Relaxed crystal structures

Cu3MoCl6 (P31m), relaxed in r2SCAN+rVV10:
{"group": "P31m", "cell": {"a": 6.306, "c": 12.191}, "sites": [["Mo", "1a", 0, 0, 0.1115], ["Mo", "1a", 0, 0, 0.8883], ["Cl", "3c", 0.3196, 0, 0.0057], ["Cl", "3c", 0.6717, 0, 0.235], ["Cl", "3c", 0.3622, 0, 0.5134], ["Cl", "3c", 0.6775, 0, 0.7806], ["Cu", "3c", 0.2455, 0, 0.3439], ["Cu", "3c", 0.759, 0, 0.6054]]}

Cu3MoCl6 (P31m), relaxed in r2SCAN+rVV10:
{"group": "P31m", "cell": {"a": 6.285, "c": 12.505}, "sites": [["Mo", "1a", 0, 0, 0.1115], ["Mo", "1a", 0, 0, 0.8557], ["Cl", "3c", 0.3001, 0, -0.0096], ["Cl", "3c", 0.6633, 0, 0.2244], ["Cl", "3c", 0.3574, 0, 0.4938], ["Cl", "3c", 0.6705, 0, 0.7573], ["Cu", "3c", 0.2463, 0, 0.327], ["Cu", "3c", 0.7576, 0, 0.5878]]}

CuVCl3 (P-6c2), relaxed in r2SCAN+rVV10:
{"group": "P-6c2", "cell": {"a": 6.295, "c": 5.928}, "sites": [["V", "2a", 0, 0, 0], ["Cu", "2d", "1/3", "2/3", 0.25], ["Cl", "6k", 0.3203, 0.0143, 0.25]]}

Cu2MoI2Cl3 (Amm2), relaxed in r2SCAN+rVV10:
{"group": "Amm2", "cell": {"a": 5.819, "b": 23.721, "c": 5.976}, "sites": [["Mo", "4c", 0.2358, 0, 0], ["Cl", "2a", 0, 0, 0.3332], ["Cl", "4d", 0, 0.073, 0.8297], ["Cl", "2b", 0.5, 0, 0.6822], ["Cl", "4e", 0.5, 0.0693, 0.1644], ["I", "4d", 0, 0.1779, 0.2761], ["I", "4e", 0.5, 0.1848, 0.7562], ["Cu", "8f", 0.2282, 0.2473, 0.0152]]}

Cu2TcOCl4 (C2/m), relaxed in r2SCAN+rVV10:
{"group": "I2/m", "cell": {"a": 7.969, "b": 3.686, "c": 10.687, "beta": 93.69}, "sites": [["Tc", "2a", 0, 0, 0], ["O", "2b", 0, 0.5, 0], ["Cl", "4i", 0.3014, 0, 0.9861], ["Cl", "4i", 0.0441, 0, 0.2279], ["Cu", "4i", 0.5017, 0, 0.1601]]}

Cu2TiI2Cl3 (Cmcm), relaxed in r2SCAN+rVV10:
{"group": "Cmcm", "cell": {"a": 23.906, "b": 6.036, "c": 5.65}, "sites": [["Cu", "8e", 0.2477, 0, 0], ["Ti", "4a", 0, 0, 0], ["I", "8g", 0.181, 0.2583, 0.25], ["Cl", "4c", 0, 0.3205, 0.25], ["Cl", "8g", 0.0703, 0.8361, 0.25]]}

Ca2Cu3O2Cl4 (I4/mmm), relaxed in r2SCAN+rVV10:
{"group": "I4/mmm", "cell": {"a": 3.809, "c": 25.841}, "sites": [["Cu", "2a", 0, 0, 0], ["O", "4c", 0, 0.5, 0], ["Ca", "4e", 0, 0, 0.4398], ["Cl", "4e", 0, 0, 0.1077], ["Cl", "4e", 0, 0, 0.3042], ["Cu", "4d", 0, 0.5, 0.25]]}

Cu3Mo2Cl9 (Cm), relaxed in r2SCAN+rVV10:
{"group": "Cm", "cell": {"a": 6.463, "b": 10.751, "c": 8.832, "beta": 104.1}, "sites": [["Mo", "2a", 0.053, 0, 0.158], ["Mo", "2a", 0.9401, 0, 0.8411], ["Cl", "2a", 0.6773, 0, 0.0103], ["Cl", "4b", 0.1592, 0.1599, -0.0021], ["Cl", "2a", 0.416, 0, 0.3304], ["Cl", "4b", 0.951, 0.1634, 0.3213], ["Cl", "2a", 0.1573, 0, 0.6571], ["Cl", "4b", 0.7145, 0.1625, 0.6801], ["Cu", "4b", 0.1527, 0.3383, 0.4126], ["Cu", "2a", 0.5001, 0, 0.7359]]}
